Relaxed structures from a DFT study of an O vacancy near the interface of Hf0.5Zr0.5O2/SiO2 on Si(001)

They can include metastable forms and reference structures, such as a clean host or a free molecule. Learned potentials proposed many of the starting structures, and made any amorphous part.

A periodic cell (H4Hf17O129Si122Zr16), relaxed in HSE06:
288
Lattice="10.8885 0 0 0 10.8885 0 1.0861 -0.355 38.0228" pbc="T T T"
O 2.837 2.705 0.151
O 8.299 8.078 0.208
Si 9.43 9.243 0.249
Si 4.013 3.83 0.287
Si 1.578 1.705 0.407
Si 1.981 7.044 0.37
Si 4.09 9.372 0.428
Si 7.485 1.771 0.548
Si 7.181 6.94 0.502
Si 9.155 3.549 0.606
Si 0.22 8.137 1.537
Si 2.81 0.035 1.618
Si 5.657 2.757 1.648
Si 8.458 -0.004 1.702
Si 3.004 5.446 1.708
Si 5.616 8.171 1.746
Si 0.083 2.737 1.842
Si 8.293 5.359 1.802
Si 4.256 1.361 2.976
Si 9.77 6.777 2.993
Si 1.51 9.515 2.998
Si 7.017 9.553 3.044
Si 1.541 4.138 3.06
Si 4.321 6.78 3.124
Si 9.763 1.27 3.182
Si 6.908 4.078 3.156
Si 5.615 0.01 4.38
Si 2.913 2.725 4.37
Si 8.335 2.685 4.433
Si 0.2 5.472 4.434
Si 8.39 8.149 4.365
Si 2.896 8.171 4.381
Si 5.628 5.447 4.53
Si 0.239 10.821 4.49
Si 6.968 1.345 5.779
Si 1.591 1.359 5.782
Si 4.235 4.064 5.801
Si 9.719 4.074 5.768
Si 1.554 6.828 5.778
Si 7.043 6.819 5.798
Si 4.271 9.526 5.758
Si 9.72 9.481 5.794
Si 8.35 -0.018 7.112
Si 5.625 2.715 7.135
Si 11.091 2.716 7.127
Si 2.898 5.459 7.133
Si 5.65 8.177 7.133
Si 2.939 0.005 7.154
Si 8.382 5.435 7.158
Si 11.083 8.144 7.16
Si 9.706 1.349 8.472
Si 4.303 1.366 8.523
Si 1.55 4.103 8.491
Si 6.989 4.069 8.494
Si 4.284 6.798 8.489
Si 9.733 6.794 8.535
Si 1.56 9.517 8.495
Si 7.016 9.533 8.503
Si 11.049 -0.03 9.824
Si 2.945 2.775 9.836
Si 5.686 0.015 9.869
Si 8.341 2.698 9.85
Si 5.64 5.436 9.857
Si 11.09 5.433 9.886
Si 2.945 8.172 9.854
Si 8.359 8.166 9.877
Si 1.552 1.37 11.073
Si 9.677 4.075 11.198
Si 1.58 6.814 11.217
Si 6.98 6.804 11.222
Si 4.347 9.526 11.201
Si 7.021 1.351 11.287
Si 4.31 4.099 11.271
Si 9.7 9.529 11.264
Si 2.961 0.08 12.402
Si 11.056 2.647 12.436
Si 2.965 5.514 12.606
Si 8.332 5.454 12.577
Si 5.677 8.173 12.634
Si 11.107 8.17 12.577
Si 8.328 -0.045 12.695
Si 5.673 2.726 12.657
Si 1.529 4.037 13.707
Si 1.665 9.603 13.751
Si 4.275 1.309 13.927
Si 9.779 1.319 13.936
Si 9.728 6.813 13.928
Si 7.008 4.116 14.036
Si 4.255 6.915 14.058
Si 7.005 9.472 14.152
Si 2.627 2.522 15.07
Si 10.931 5.177 15.061
Si 0.562 0.187 15.168
Si 8.721 2.962 15.201
Si 3.283 8.778 15.221
Si 5.098 10.398 15.226
Si 5.857 5.768 15.327
Si 8.25 7.846 15.47
O 1.566 1.399 15.596
O 9.836 4.084 15.664
O 7.069 6.767 15.765
H 0.825 5.801 16.15
O 3.053 3.329 16.414
O 8.185 2.202 16.546
H 5.375 -0.061 16.627
O 11.221 10.269 16.579
O 5.136 5.421 16.746
O 2.512 8.682 16.698
O 8.924 8.101 16.957
Si 1.309 9.39 17.55
O 6.498 3.576 17.922
Si 7.881 2.746 18.04
Si 2.601 3.399 17.964
O 10.059 5.947 18.015
O 1.087 4.012 18.092
Si 5.332 4.667 18.151
Si 9.809 7.536 18.207
O 11.246 8.274 18.228
O 9.245 3.511 18.509
O 2.67 1.922 18.59
O 3.843 4.219 18.64
Si 10.523 4.527 18.66
O 1.985 10.285 18.717
O 7.482 1.555 19.03
O 5.95 5.587 19.334
Si 2.079 0.784 19.553
O 9.048 7.789 19.646
O 0.575 1.281 19.931
O 6.667 10.136 20.035
O 10.743 4.763 20.235
Si 7.543 0.6 20.319
O 9.134 0.293 20.506
O 2.948 0.633 20.901
Si 6.402 5.238 20.851
Si 10.406 1.061 21.105
O 7.852 4.6 21.132
Si 9.238 8.035 21.244
Hf 6.028 8.841 21.356
O 5.314 4.207 21.503
O 6.389 6.714 21.541
O 10.415 8.987 21.617
O 7.092 1.258 21.713
O 3.294 5.81 21.741
O 10.061 2.45 21.939
Zr 9.756 4.515 21.86
O 4.18 8.287 21.958
O 9.362 6.633 22.102
O 7.897 8.612 22.062
O 2.888 3.199 22.23
O 1.591 7.735 22.219
Si 3.926 4.417 22.265
O 11.059 0.32 22.392
Si 3.057 7.235 22.446
O 5.484 10.283 22.666
Hf 3.156 1.092 22.816
O 11.317 4.843 23.209
Zr 0.721 9.269 23.175
O 2.618 10.016 23.331
Zr 7.623 6.683 23.381
Hf 6.618 0.892 23.612
O 4.914 1.954 23.629
O 1.614 1.872 23.777
O 3.877 4.641 23.92
O 6.505 5.066 23.893
Hf 10.463 1.597 23.999
O 8.89 4.921 23.994
O 8.439 2.025 24.066
O 3.379 7.252 24.118
O 5.914 7.656 24.117
Hf 1.876 3.876 24.244
Zr 4.469 9.246 24.2
O 11.501 7.866 24.736
O 10.658 -0.209 24.801
Zr 10.455 6.063 24.817
O 8.76 7.489 24.846
O 6.24 10.205 25.016
O 3.721 0.373 25.149
Zr 7.539 3.664 25.098
Hf 5.075 5.969 25.06
O 11.029 3.119 25.322
O 1.415 5.523 25.535
O 6.602 1.739 25.595
Zr 4.565 2.235 25.781
O 2.736 3.054 25.965
O 5.619 4.07 25.998
Hf 2.188 7.362 26.086
O 3.739 8.817 26.113
O 6.733 6.326 26.405
O 3.804 6.085 26.595
O 8.643 9.812 26.583
O 9.792 6.035 26.695
Hf 10.555 10.495 26.849
Zr 6.837 -0.233 26.886
O 1.481 0.825 26.925
Hf 8.336 7.638 26.859
O 1.292 9.165 26.941
O 8.019 3.814 26.999
Zr 3.038 10.515 26.992
O 9.959 1.521 27.126
Hf 0.956 2.763 27.231
O 4.74 0.931 27.42
O 6.668 8.811 27.759
Zr 6.526 4.984 27.971
O 1.956 6.939 28.125
O 9.98 7.961 28.128
O 7.297 1.192 28.256
O 10.415 3.967 28.282
O 2.277 3.803 28.406
Hf 8.908 2.552 28.476
O 4.937 3.712 28.509
Zr 3.383 5.519 28.588
O 8.011 6.288 28.681
Hf 9.953 5.896 28.847
O 10.623 10.371 28.929
O 5.253 6.426 28.977
O 2.741 9.786 28.983
Zr 0.841 8.549 29.057
Zr 5.629 1.967 29.259
O 0.925 1.899 29.429
O 7.312 3.508 29.486
Hf 5.899 8.307 29.576
O 5.471 10.403 29.684
O 3.782 1.519 29.967
O 11.122 6.919 30.169
Hf 2.369 2.971 30.287
O 9.269 1.908 30.353
O 2.939 5.101 30.461
Hf 3.687 10.37 30.579
Zr 10.888 0.502 30.666
O 9.53 4.689 30.815
O 4.437 8.459 30.949
O 11.729 9.364 30.971
O 5.835 2.557 31.322
Zr 7.914 3.265 31.504
O 1.968 0.874 31.662
O 1.048 3.729 31.706
Si 7.547 8.428 31.753
O 9.064 7.899 31.943
Si 10.565 4.518 32.031
O 3.476 3.38 32.166
O 7.072 4.963 32.173
Hf 11.039 7.87 32.175
O 9.847 0.11 32.344
O 2.373 7.232 32.332
O 7.419 9.974 32.28
Zr 2.493 5.212 32.545
Si 4.819 2.62 32.597
O 7.785 1.707 32.692
O 11.177 5.84 32.704
O 3.237 9.854 32.731
O 6.491 7.615 32.836
Si 8.358 0.225 32.96
Si 2.763 0.485 33.044
O 4.274 1.125 32.95
O 4.718 5.962 33.037
Hf 4.043 7.954 33.03
O 9.771 3.589 33.137
Si 6.368 5.978 33.182
O 5.422 3.32 33.937
O 11.042 8.704 33.972
O 1.94 0.772 34.37
O 2.415 5.237 34.499
O 8.185 0.031 34.583
O 7.146 5.836 34.608
Si 9.976 3.411 34.797
O 3.4 7.651 34.891
O 11.503 2.864 35.146
O 8.8 2.45 35.295
O 9.216 7.424 35.335
O 3.475 2.53 35.411
O 9.589 4.868 35.368
Si 10.691 8.132 35.428
Si 1.952 1.934 35.512
Si 5.1 2.79 35.458
Si 2.423 6.496 35.513
Si 7.793 1.212 35.612
O 6.188 1.569 35.595
Si 8.446 6.024 35.57
O 11.804 7.019 35.778
O 5.42 3.786 36.709
O 10.747 9.21 36.673
O 1.865 1.242 36.974
O 2.835 5.926 36.978
O 8.145 0.773 37.118
O 7.843 5.96 37.075
H 5.826 9.59 37.242
H 10.719 3.618 37.298
O 4.09 7.889 37.978

A periodic cell (H8Hf34O259Si244Zr32, charge +2), relaxed in HSE06:
577
Lattice="10.8885 10.8885 0 -10.8885 10.8885 0 1.0861 -0.355 38.0228" pbc="T T T"
O -8.042 13.621 0.146
O 2.841 13.624 0.13
O -2.583 8.121 0.155
Si -1.481 9.306 0.204
O -2.563 19.031 0.193
Si 4.017 14.743 0.289
Si -6.878 14.758 0.302
Si -1.417 20.179 0.271
Si 1.589 1.738 0.447
Si 1.942 7.115 0.374
Si -6.809 9.399 0.429
Si 4.087 9.396 0.413
Si 1.588 12.624 0.423
Si 1.992 17.945 0.399
Si -3.708 7.006 0.495
Si -3.672 17.887 0.501
Si -1.72 3.584 0.624
Si 7.497 12.7 0.601
Si -3.39 12.765 0.684
Si -1.709 14.51 0.666
Si 0.206 8.222 1.535
Si -8.066 10.957 1.64
Si 2.822 10.955 1.62
Si 0.239 19.056 1.563
Si 2.984 5.499 1.689
Si 5.626 8.211 1.732
Si -2.422 10.93 1.72
Si 8.48 10.919 1.725
Si -5.248 13.726 1.717
Si 5.658 13.685 1.668
Si 3.024 16.356 1.729
Si -2.598 5.405 1.782
Si -5.272 8.217 1.752
Si -2.582 16.319 1.836
Si 0.093 2.784 1.866
Si 0.109 13.671 1.864
Si -1.13 6.835 2.976
Si -9.367 9.552 3.014
Si 1.507 9.576 3.003
Si 7.022 9.587 3.046
Si -6.635 12.291 3.001
Si 4.26 12.281 2.984
Si -1.103 17.716 3.022
Si 1.546 4.189 3.066
Si -6.553 6.814 3.133
Si 4.32 6.823 3.106
Si -3.866 9.591 3.051
Si 1.56 15.062 3.083
Si -1.113 1.312 3.2
Si -3.978 4.133 3.156
Si -1.103 12.199 3.194
Si -3.977 15.047 3.19
Si -2.55 2.733 4.434
Si 2.909 2.77 4.387
Si 0.194 5.526 4.424
Si -7.982 8.208 4.392
Si -2.498 8.189 4.375
Si 2.894 8.213 4.373
Si -5.267 10.94 4.391
Si 5.623 10.933 4.384
Si -2.548 13.619 4.435
Si 2.925 13.644 4.388
Si 0.211 16.397 4.45
Si -2.495 19.081 4.382
Si -5.25 5.489 4.544
Si 5.616 5.51 4.548
Si -10.64 10.859 4.505
Si 0.249 10.867 4.512
Si 1.594 1.398 5.794
Si -1.167 4.121 5.764
Si 4.239 4.107 5.808
Si -3.839 6.858 5.81
Si 1.554 6.871 5.772
Si 7.042 6.867 5.811
Si -1.161 9.52 5.798
Si 9.727 9.523 5.803
Si -6.609 9.563 5.765
Si 4.271 9.564 5.755
Si -3.912 12.276 5.781
Si 1.601 12.285 5.8
Si 6.973 12.275 5.777
Si -1.163 15 5.774
Si 4.248 14.988 5.808
Si 1.564 17.753 5.787
Si 0.201 2.758 7.13
Si 2.895 5.499 7.133
Si -5.234 8.214 7.142
Si 5.648 8.221 7.141
Si -2.533 10.91 7.115
Si 8.354 10.913 7.116
Si -5.259 13.642 7.139
Si 0.206 13.641 7.138
Si 5.632 13.637 7.143
Si 2.906 16.38 7.14
Si -2.502 5.471 7.166
Si 0.199 8.181 7.165
Si -7.944 10.93 7.161
Si 2.946 10.926 7.163
Si -2.507 16.359 7.161
Si 0.2 19.068 7.167
Si -1.181 1.389 8.474
Si -3.894 4.103 8.498
Si 1.551 4.14 8.488
Si -6.599 6.83 8.493
Si -1.149 6.829 8.537
Si 4.284 6.833 8.489
Si -9.323 9.551 8.498
Si -3.866 9.57 8.502
Si 1.565 9.55 8.499
Si 7.018 9.573 8.502
Si -6.579 12.288 8.523
Si -1.178 12.272 8.477
Si 4.309 12.286 8.526
Si -3.896 14.992 8.497
Si 1.555 15.026 8.493
Si -1.152 17.715 8.535
Si 2.947 2.808 9.832
Si 0.163 10.89 9.828
Si 11.05 10.892 9.824
Si 2.948 13.693 9.837
Si -5.245 5.467 9.862
Si 0.206 5.465 9.887
Si 5.64 5.47 9.858
Si -7.942 8.202 9.859
Si -2.526 8.2 9.877
Si 2.946 8.203 9.861
Si 8.359 8.2 9.875
Si -5.198 10.933 9.871
Si 5.689 10.934 9.875
Si -2.546 13.619 9.855
Si 8.342 13.619 9.857
Si 0.204 16.353 9.886
Si 1.558 1.4 11.065
Si 1.557 12.288 11.072
Si -1.206 4.107 11.194
Si -3.903 6.838 11.216
Si 1.581 6.843 11.22
Si 6.982 6.838 11.216
Si -6.534 9.55 11.198
Si 4.352 9.552 11.202
Si -1.206 14.995 11.197
Si 1.581 17.73 11.219
Si 4.311 4.127 11.267
Si -1.187 9.56 11.264
Si 9.7 9.561 11.26
Si -3.865 12.268 11.287
Si 7.023 12.268 11.289
Si 4.311 15.013 11.27
Si 0.17 2.674 12.426
Si -7.923 10.995 12.391
Si 2.964 10.994 12.4
Si 0.17 13.563 12.433
Si -2.551 5.488 12.569
Si 2.963 5.537 12.605
Si -5.206 8.196 12.636
Si 0.216 8.196 12.578
Si 5.681 8.198 12.638
Si -2.553 16.377 12.571
Si 2.962 16.424 12.606
Si 0.214 19.085 12.575
Si -2.56 10.871 12.698
Si 8.328 10.87 12.698
Si -5.215 13.641 12.654
Si 5.673 13.639 12.657
Si 1.527 4.062 13.699
Si -9.219 9.626 13.732
Si 1.667 9.624 13.742
Si 1.528 14.951 13.707
Si -1.161 6.839 13.929
Si -6.613 12.221 13.919
Si -1.103 12.23 13.928
Si 4.276 12.221 13.926
Si 9.787 12.231 13.922
Si -1.162 17.729 13.931
Si -3.873 4.144 14.014
Si -3.876 15.032 14.018
Si -6.632 6.93 14.053
Si 4.254 6.935 14.053
Si -3.884 9.498 14.152
Si 7.004 9.499 14.156
Si 2.619 2.538 15.055
Si 0.044 5.2 15.058
Si 2.62 13.426 15.065
Si 0.04 16.089 15.062
Si 0.567 0.206 15.152
Si -2.162 2.993 15.178
Si -7.606 8.791 15.199
Si 3.28 8.792 15.211
Si -5.794 10.422 15.222
Si 5.094 10.421 15.228
Si 0.564 11.094 15.162
Si -2.165 13.879 15.183
Si -5.024 5.776 15.32
Si 5.861 5.782 15.318
Si -2.648 7.864 15.47
Si 8.241 7.866 15.478
O 1.564 1.417 15.604
O 1.562 12.306 15.607
O -1.048 4.106 15.668
O -1.054 14.995 15.671
O -3.828 6.787 15.774
O 7.062 6.786 15.774
H 0.829 5.823 16.146
H 0.82 16.712 16.154
O 3.053 3.359 16.392
O 3.052 14.235 16.409
O -2.723 13.115 16.518
O 8.163 13.121 16.511
O 0.321 21.151 16.549
O 0.325 10.27 16.566
H -5.523 10.848 16.625
H 5.368 10.849 16.63
O 5.152 5.399 16.736
O 2.497 8.666 16.681
O 5.169 16.265 16.739
O 2.498 19.55 16.667
O -1.979 8.113 16.964
O -1.985 19 16.977
Si 1.297 9.379 17.526
Si 1.296 20.262 17.507
Si 2.592 3.412 17.936
O -0.841 5.944 18.006
Si -3.016 13.617 18.022
Si 7.881 13.609 18.021
Si 2.59 14.294 17.952
O -4.415 14.425 17.967
O 6.468 14.396 17.994
O -0.85 16.833 18.021
O 1.075 4.014 18.076
Si 5.322 4.652 18.142
O 1.073 14.9 18.084
Si -1.089 7.532 18.197
O 0.344 8.276 18.227
Si 5.326 15.524 18.151
Si -1.087 18.424 18.207
O 0.351 19.158 18.215
O -1.657 3.505 18.5
O -8.233 12.814 18.541
O -1.66 14.39 18.508
O 3.827 4.222 18.634
Si -0.379 4.521 18.635
O 2.657 12.815 18.575
O 3.827 15.111 18.642
Si -0.382 15.407 18.642
O -8.909 10.273 18.668
O 1.986 10.273 18.69
O -3.373 12.387 18.984
O 7.564 12.364 18.976
O -4.942 5.566 19.331
O 5.938 5.578 19.326
Si -8.821 11.664 19.481
Si 2.064 11.662 19.512
O -1.848 7.755 19.649
O -1.819 18.675 19.669
O 0.569 1.263 19.897
O 0.554 12.143 19.894
O -4.221 10.095 20.012
O 6.694 10.087 20.003
O -0.159 4.745 20.219
O -0.159 15.633 20.225
Si 7.571 11.438 20.279
Si -3.353 11.454 20.284
O -1.771 11.138 20.526
O 9.152 11.118 20.541
Si -4.5 5.194 20.841
O -7.934 11.499 20.822
Si -4.504 16.09 20.834
O 2.93 11.505 20.867
Si -0.459 1.023 21.089
O -3.049 4.569 21.148
Si -0.485 11.912 21.079
O -3.053 15.462 21.134
Si -1.662 7.991 21.242
Hf -4.866 8.787 21.311
Hf 6.023 8.797 21.307
Si -1.66 18.897 21.267
O 6.366 6.669 21.545
O 5.303 15.049 21.496
O -5.589 15.051 21.483
O -4.528 6.661 21.552
O -0.5 8.956 21.63
O 3.281 5.776 21.714
O -3.838 12.136 21.661
O 7.083 12.126 21.651
O 3.284 16.664 21.746
O -0.506 19.851 21.712
Zr -1.134 4.474 21.835
Zr -1.145 15.368 21.834
O -0.818 2.405 21.933
O -0.831 13.299 21.923
O -6.709 8.249 21.987
O 4.181 8.247 21.976
O -1.523 6.594 22.115
O -3.013 8.552 22.052
O 7.866 8.567 22.061
O -1.536 17.486 22.114
O 2.861 3.167 22.176
Si 3.904 4.378 22.227
O 1.584 7.703 22.195
O 2.859 14.063 22.22
Si 3.916 15.265 22.255
O 1.587 18.593 22.258
O 0.251 0.303 22.366
Si 3.044 7.193 22.43
O 0.195 11.177 22.359
Si 3.054 18.082 22.461
O -5.377 10.217 22.633
O 5.466 10.248 22.606
Hf -7.772 11.966 22.714
Hf 3.134 11.939 22.771
O 0.419 4.79 23.207
Zr 0.717 9.231 23.156
O 0.41 15.703 23.192
Zr 0.747 20.146 23.2
O -8.232 10.018 23.33
O 2.615 9.981 23.315
Zr -3.283 6.626 23.363
Zr -3.291 17.512 23.366
Hf 6.6 11.747 23.535
Hf -4.289 11.745 23.551
O -6.037 12.746 23.621
O 4.891 12.802 23.583
O 1.633 1.845 23.782
O 1.608 12.718 23.768
O 3.863 4.582 23.89
O -4.393 5.016 23.923
O 3.875 15.478 23.916
O -4.399 15.887 23.889
Hf -0.411 1.564 23.977
O -2.008 4.858 23.985
Hf -0.436 12.444 23.954
O 8.446 12.849 24.049
O -2.462 12.871 24.039
O -2.01 15.772 23.999
O 3.358 7.191 24.102
O -4.98 7.593 24.135
O 5.897 7.59 24.127
O 3.374 18.092 24.132
Hf 1.874 3.84 24.242
Zr -6.399 9.197 24.184
Zr 4.474 9.193 24.157
Hf 1.86 14.727 24.209
O 0.592 7.815 24.715
Zr -0.451 6.015 24.796
O -0.261 10.637 24.774
O 10.718 10.655 24.809
Zr -0.439 16.936 24.782
O -2.15 18.335 24.837
O 0.616 18.771 24.802
O -2.168 7.412 24.865
O 6.28 10.158 24.922
Hf 5.056 5.907 25.047
O -4.617 10.159 24.962
O 3.747 11.206 25.132
Zr -3.344 14.508 25.091
Zr 7.537 14.489 25.076
Hf 5.058 16.813 25.07
O 0.138 3.049 25.327
O -7.131 11.16 25.252
O 0.12 13.957 25.291
O 1.388 5.47 25.53
O 6.584 12.582 25.544
O 1.399 16.378 25.502
O -4.297 12.575 25.556
Zr 4.546 13.085 25.735
Zr -6.328 13.069 25.781
O 2.714 13.903 25.939
O 2.735 3 25.969
O -5.284 14.891 25.999
O 5.615 14.911 26.024
Hf 2.177 7.311 26.056
O -7.118 8.726 26.124
O 3.722 8.767 26.074
Hf 2.183 18.197 26.105
O 6.715 6.259 26.394
O -4.223 6.325 26.475
O 3.778 6.021 26.573
O -2.24 9.7 26.601
O 8.7 9.732 26.584
O 3.765 16.897 26.596
O -1.122 5.982 26.689
O -1.098 16.878 26.664
Hf 8.312 7.553 26.834
Hf -0.334 10.444 26.816
Zr 6.913 10.622 26.77
Zr -3.994 10.667 26.808
Hf -2.561 7.549 26.875
O 1.276 9.11 26.917
Hf 10.621 10.43 26.85
O 1.478 11.651 26.91
O 1.551 0.752 27.019
O -2.893 3.754 26.989
Zr -7.744 10.454 27.017
Zr 3.06 10.471 26.958
O -2.889 14.63 27.005
O -0.904 1.431 27.13
O -0.939 12.352 27.114
O 1.391 20.005 27.091
Hf 0.963 2.695 27.225
Hf 0.931 13.58 27.171
O 4.701 11.826 27.4
O -6.089 11.78 27.46
O 6.559 8.82 27.622
O -4.354 8.919 27.826
Zr -4.383 15.803 27.97
Zr 6.517 15.787 27.969
O 1.939 6.884 28.099
O 1.872 17.694 28.133
O -0.929 18.769 28.137
O -0.927 7.869 28.157
O 7.281 12.011 28.213
O -3.566 12.054 28.21
O -0.495 3.892 28.266
O -0.468 14.789 28.262
O 2.238 3.777 28.399
Hf 8.891 13.36 28.449
O 2.255 14.553 28.393
Hf -1.981 13.386 28.485
Zr 3.321 16.253 28.545
Zr 3.39 5.472 28.576
O -5.975 14.603 28.558
O 4.92 14.597 28.571
O -2.865 17.044 28.628
O -2.876 6.167 28.688
Hf -0.935 5.822 28.849
Hf -0.947 16.694 28.831
O 5.216 6.435 28.924
O 2.801 9.688 28.933
O -0.272 10.296 28.905
O 10.657 10.289 28.937
O -5.793 6.467 28.955
Zr 0.852 8.496 29.001
O -7.397 9.448 29.012
Zr 0.759 19.298 29.076
Hf -5.629 8.401 29.261
Zr 5.6 12.736 29.253
Zr -5.216 12.772 29.293
O 0.916 1.849 29.446
Hf 5.792 8.359 29.459
O 0.881 12.718 29.453
O -3.573 14.313 29.52
O 7.307 14.305 29.471
O 5.403 10.477 29.709
O -7.167 12.387 29.925
O -5.25 10.74 30.019
O 3.73 12.373 29.955
O 0.251 6.887 30.177
O 0.145 17.747 30.22
Hf 2.352 2.958 30.269
O 9.262 12.71 30.329
Hf 2.327 13.794 30.305
O -1.645 12.705 30.365
O 2.836 15.935 30.438
O 2.901 5.073 30.466
O 7.398 8.251 30.458
Hf 3.597 10.351 30.593
Zr -0.007 11.337 30.64
Zr 10.898 11.339 30.656
O -1.312 4.612 30.83
Hf -7.015 10.519 30.794
O -1.346 15.474 30.835
O 0.945 9.327 30.919
O 0.918 20.182 30.938
O 4.444 8.488 30.997
O -6.079 8.606 31.201
O 5.852 13.329 31.324
O -5.035 13.395 31.357
Zr -2.961 14.037 31.544
Zr 7.932 14.073 31.465
O 1.949 0.806 31.691
O 1.979 11.717 31.667
O 1.071 3.615 31.75
O 1.047 14.522 31.78
Si -0.279 4.449 32.049
Si 7.725 8.401 32.029
O -3.83 4.86 32.129
O -1.637 7.552 32.148
Hf 0.384 7.77 32.102
O 3.511 14.241 32.129
Si -0.317 15.347 32.062
O 3.499 3.328 32.16
O -3.799 15.757 32.218
Hf 0.275 18.724 32.24
O 2.433 7.178 32.319
O 2.436 18.084 32.302
O -1.706 18.72 32.28
O -0.899 11.043 32.412
O 9.896 10.958 32.364
O 7.482 9.93 32.467
Zr 2.507 16.032 32.547
Zr 2.552 5.132 32.571
Si -6.062 13.444 32.604
Si 4.829 13.449 32.588
O 0.415 5.755 32.683
O -3.112 12.399 32.696
O 7.841 12.572 32.717
O 0.351 16.672 32.696
O 6.518 7.565 32.82
O -7.706 9.801 32.828
O 3.194 9.814 32.786
O -6.649 11.92 32.851
Hf 4.086 7.945 33.039
O -3.017 9.63 33.041
Si 8.439 11.117 33.041
O 4.257 11.977 32.98
O 4.75 16.843 32.993
O 4.756 5.94 33.097
O -4.138 7.406 33.138
Hf -6.844 7.928 33.088
Si -8.2 11.321 33.098
Si 2.743 11.343 33.078
O -1.094 3.597 33.192
Si -4.526 5.781 33.213
Si 6.412 5.922 33.202
Si -2.66 8.09 33.219
Si -2.298 11.103 33.192
O -1.138 14.457 33.188
O 0.088 8.801 33.845
O -5.469 14.131 33.944
O 5.41 14.198 33.917
O 0.329 19.605 34.009
O 1.905 0.788 34.416
O 1.91 11.676 34.385
O 2.408 5.227 34.523
O 2.451 16.129 34.5
O -3.788 5.479 34.646
O -3.658 16.755 34.606
O 8.315 10.998 34.665
Si -0.883 3.463 34.845
O -1.947 7.507 34.838
O -2.334 11.155 34.818
O 3.294 7.676 34.864
Si -0.894 14.392 34.859
O 3.44 18.506 34.94
O 0.634 2.904 35.191
O 0.609 13.774 35.184
Si -0.239 8.222 35.278
O -1.166 15.903 35.334
O -1.621 18.419 35.335
O 3.494 2.498 35.413
O -1.237 4.975 35.365
O 3.479 13.42 35.406
O 8.792 13.456 35.374
O -2.167 13.606 35.441
Si -2.515 5.959 35.501
Si 2.321 6.521 35.483
Si 1.95 12.836 35.534
Si -5.771 13.656 35.49
Si 5.104 13.686 35.46
Si -0.116 19.064 35.46
Si 1.955 1.951 35.562
O 0.745 7.003 35.583
O -4.657 12.454 35.621
O 6.214 12.48 35.583
Si -2.361 16.998 35.569
Si 2.445 17.358 35.557
Si 7.826 12.169 35.665
Si -3.028 12.266 35.754
O 0.947 17.901 35.816
O -0.281 9.203 36.56
O -5.461 14.686 36.708
O 5.428 14.693 36.699
O -0.05 20.143 36.695
O 1.867 1.262 37.014
O 2.641 6.04 36.988
O -3.025 6.145 36.995
O 1.868 12.136 36.989
O 2.856 16.789 37.015
O -2.976 16.9 37.062
H -5.081 9.612 37.234
H 5.811 9.622 37.223
O 8.148 11.72 37.165
O -2.747 11.805 37.249
H -0.171 3.644 37.306
H -0.192 14.548 37.331
O 4.093 7.909 37.939
O -6.798 7.905 37.975
